Relaxed structures: amorphous Si89Ca11 oxynitride with 59% N

A learned potential made each cell by melting and quenching, and DFT then relaxed it at 0 K.

A cell of the glass, with its volume free (Ca4N34O23Si35), relaxed in r2SCAN+rVV10:
96
Lattice="10.6576 0 0 0 10.6576 0 0 0 10.6576" pbc="T T T"
O 8.322 6.156 0.24
Si 6.388 3.607 0.432
N 5.266 6.92 0.368
Ca 5.775 9.297 0.711
O 0.404 3.131 0.857
Si 3.471 3.463 0.95
N 2.519 7.402 0.928
Si 0.988 6.74 0.956
O 7.429 0.545 1.197
N 10.616 8.174 1.211
Si 2.911 9.093 1.16
N 5.009 3.107 1.442
Si 4.058 6.931 1.516
N 6.838 4.605 1.73
Si 8.037 5.791 1.791
O 10.129 0.196 1.864
O 1.065 5.435 1.918
O 1.859 10.026 2.003
O 2.515 3.172 2.216
Si 0.943 3.831 2.234
Si 0.32 9.499 2.21
Si 8.649 0.653 2.3
N 4.131 8.526 2.288
O 9.182 4.935 2.6
N 4.144 5.616 2.629
Si 5.432 4.403 2.652
O 7.608 6.981 2.847
N 8.465 2.138 3.054
O 8.21 10.076 3.257
Si 9.31 3.599 3.539
N 0.312 3.315 3.699
O 0.348 9.196 3.798
N 5.425 10.128 3.845
Si 4.232 8.931 3.932
Ca 2.124 1.395 4.266
Si 7.025 10.03 4.338
N 5.532 4.542 4.357
Si 4.363 5.864 4.35
Si 7.943 7.142 4.487
O 9.555 7.207 4.583
O 4.775 7.466 4.582
Si 8.047 1.887 4.727
O 7.334 8.599 5.034
N 3.22 9.848 5.028
N 8.28 3.578 5.051
Si 10.64 8.28 5.081
N 6.804 0.887 5.196
Si 5.033 0.461 5.253
O 9.357 1.067 5.296
N 4.145 1.881 5.465
Si 6.882 4.548 5.537
O 3.22 5.719 5.497
N 7.252 6.149 5.599
O 1.222 7.431 5.654
O 10.11 9.299 6.202
Si 2.358 6.701 6.535
Si 9.47 0.085 6.614
Si 3.491 9.556 6.708
N 5.183 10.026 6.747
Si 4.725 2.717 6.802
Ca 5.969 7.631 6.753
Ca 10.052 3.271 6.938
N 6.192 3.81 6.936
O 3.395 7.924 7.006
N 7.935 10.297 7.348
N 10.44 1.025 7.571
O 3.52 3.541 7.557
Si 6.267 0.193 7.822
N 1.744 5.689 7.766
O 2.762 10.404 7.867
N 5.559 1.747 8.045
N 9.27 5.662 8.182
Si 3.007 4.734 8.539
Si 6.378 3.197 8.59
O 4.161 5.929 8.629
Si 0.209 5.47 8.731
O 6.747 6.77 8.793
N 0.411 3.793 8.882
Si 8.275 9.732 8.945
Si 0.041 0.498 9.137
Si 8.383 6.583 9.25
N 8.926 8.25 9.388
N 0.781 9.568 9.444
N 6.684 10.337 9.473
Si 2.34 10.429 9.476
Si 5.462 6.067 9.626
N 5.846 4.406 9.701
N 9.14 0.311 9.833
N 1.45 1.29 9.793
N 7.285 2.549 10.033
N 0.406 6.61 10.017
Si 1.179 2.958 10.054
Si 10.529 8.273 10.08
N 2.763 3.904 10.171
Si 7.648 0.933 10.287
N 3.551 9.931 10.525

A cell of the glass, with its volume free (Ca4N34O25Si36), relaxed in r2SCAN+rVV10:
99
Lattice="10.5707 0 0 0 10.5707 0 0 0 10.5707" pbc="T T T"
Si 4.651 9.686 0.109
N 5.617 6.051 0.329
N 0.094 10.087 0.289
N 6.12 10.375 0.438
Si 0.625 1.117 0.502
Si 6.078 1.441 0.647
O 4.442 1.979 0.666
N 8.086 4.326 0.714
O 9.869 2.105 0.761
Si 1.147 5.601 0.927
Si 0.93 8.72 1.046
N 2.88 5.405 1.118
Si 6.908 5.403 1.316
O 3.737 9.909 1.468
Si 9.47 3.551 1.577
O 0.585 7.101 1.579
Si 3.543 0.971 1.671
N 1.885 1.344 1.742
Si 4.427 5.791 1.655
N 0.224 4.517 1.783
O 6.7 2.019 1.998
O 7.791 6.494 2.227
N 5.683 4.688 2.28
N 0.993 9.448 2.678
O 4.533 7.023 2.79
Si 1.26 0.518 3.126
O 4.28 1.206 3.106
N 8.801 3.017 3.082
Si 7.338 2.134 3.458
O 0.045 1.361 3.706
Ca 0.778 5.944 3.764
Si 7.846 6.808 3.815
Si 5.849 4.643 3.94
O 2.467 7.745 4.012
Si 5.055 0.354 4.23
N 6.781 0.54 4.18
Si 4.078 7.707 4.178
N 8.133 8.442 4.242
Si 10.002 2.754 4.278
O 4.28 4.7 4.338
Si 1.453 9.013 4.28
O 6.543 6.064 4.469
N 4.881 9.22 4.496
N 2.114 0.07 4.588
N 6.585 3.234 4.581
O 9.13 6.037 4.612
N 0.396 3.968 4.838
Si 7.265 9.706 5.034
N 0.381 8.409 5.373
Si 9.356 8.521 5.518
O 4.451 0.927 5.642
N 9.017 2.263 5.571
Si 2.813 1.143 5.749
N 2.764 2.833 5.659
Si 3.778 4.19 5.767
N 4.176 7.325 5.945
O 8.739 10.158 5.895
Si 7.595 3.114 5.979
Si 1.416 3.857 6.127
N 2.488 5.224 6.239
Si 4.93 8.834 6.239
Si 8.998 5.844 6.296
N 6.564 9.06 6.515
N 7.741 4.731 6.6
N 8.723 7.464 6.741
Si 8.889 1.088 6.798
O 5.052 4.442 6.768
Si 3.074 6.583 7.048
N 7.302 1.833 7.157
O 10.286 5.468 7.215
N 2.295 0.835 7.404
O 4.143 9.583 7.419
Si 6.363 5.1 7.553
N 0.993 3.335 7.732
O 1.786 7.388 7.72
Si 7.432 8.075 7.694
N 10.079 0.803 7.924
Si 3.731 0.373 8.2
Si 0.944 1.666 8.156
N 6.371 6.72 8.174
O 4.775 1.676 8.302
Si 6.296 2.227 8.455
Si 0.065 4.556 8.54
Ca 0.252 9.073 8.479
N 3.675 6.228 8.725
N 6.418 3.957 8.818
O 8.168 8.882 8.857
O 9.257 3.833 9.038
Si 2.105 6.88 9.316
Si 5.163 6.815 9.448
N 1.022 5.473 9.689
O 3.581 10.513 9.716
O 1.383 1.798 9.757
Si 7.819 3.603 9.801
N 7.153 1.964 9.948
Ca 3.171 3.779 9.933
O 4.867 8.318 9.897
N 1.799 8.205 10.232
Ca 8.379 10.436 10.349

A cell of the glass, with its volume free (Ca4N34O23Si35), relaxed in r2SCAN+rVV10:
96
Lattice="10.3287 0 0 0 10.3287 0 0 0 10.3287" pbc="T T T"
N 2.566 3.678 0.011
Si 1.689 6.992 0.007
O 8.204 7.06 0.089
Ca 6.642 2.899 0.179
O 8.428 4.107 0.767
N 2.063 8.597 0.754
Si 3.712 9.092 0.781
N 8.37 1.427 1.13
O 7.517 9.215 1.25
Si 0.617 9.433 1.336
Si 1.925 4.338 1.414
N 1.514 6.014 1.393
O 4.675 6.311 1.391
N 2.819 1.44 1.528
Si 8.306 7.786 1.477
O 5.892 1.071 1.763
N 0.548 3.237 1.804
Si 7.39 0.355 1.942
N 9.975 8.123 1.912
Si 9.272 4.052 2.112
Si 4.331 0.912 2.355
Si 1.363 1.811 2.446
N 4.205 9.519 2.374
O 9.607 5.591 2.5
Si 0.413 6.683 2.51
O 7.496 6.955 2.549
N 0.484 0.298 2.634
N 3.168 4.388 2.648
Si 4.176 5.767 2.829
O 8.344 3.741 3.436
O 3.558 7.128 3.523
N 7.919 0.052 3.631
O 4.431 2.005 3.552
N 5.589 5.407 3.739
Si 4.331 8.544 3.829
Si 9.589 0.483 3.862
Si 3.314 3.179 3.857
Si 6.765 6.622 3.914
N 1.883 2.313 3.994
O 0.908 6.928 4.059
N 5.992 8.155 4.275
O 9.739 2 4.416
N 0.136 4.496 4.856
Si 6.92 9.44 4.862
Si 0.654 2.885 5.019
Si 8.555 4.348 4.987
N 3.579 9.413 5.015
N 7.91 6.02 5.065
N 3.754 4.052 5.194
Si 5.424 4.512 5.203
N 6.683 3.366 5.302
O 10.027 10.072 5.283
N 5.876 0.397 5.405
Si 0.713 5.962 5.44
Ca 1.541 8.771 5.352
Si 6.779 1.777 5.639
Si 4.325 0.016 6.145
N 7.925 8.836 6.176
Si 8.308 7.021 6.436
O 3.571 1.415 6.507
O 1.099 2.421 6.513
N 2.094 6.173 6.505
N 10.063 6.96 6.494
Si 8.944 10.198 6.547
N 8.075 1.363 6.647
O 8.965 3.826 6.563
Si 3.426 5.011 6.594
N 5.159 5.396 6.666
Si 2.47 2.248 7.382
Si 8.29 2.806 7.646
O 4.59 9.593 7.571
Si 1.05 7.24 7.686
N 3.117 3.807 7.769
N 7.48 6.501 7.817
N 1.649 8.852 7.752
O 9.743 10.13 7.93
Si 6.321 5.217 7.96
N 7.08 3.705 8.34
Si 1.015 10.138 8.613
N 2.005 1.306 8.773
O 9.274 2.266 8.932
Ca 7.901 8.621 8.984
Si 5.109 9.736 9.082
O 6.55 0.049 9.151
N 0.51 6.777 9.191
Si 3.86 4.031 9.283
Ca 9.025 5.342 9.336
N 5.192 5.204 9.355
O 4.492 2.481 9.625
O 3.057 6.471 9.616
N 4.874 8.282 10.044
O 3.957 0.138 10.119
Si 4.602 6.602 10.135
N 0.181 -0.001 10.226
Si 9.403 1.302 10.229
Si 2.996 1.86 10.167
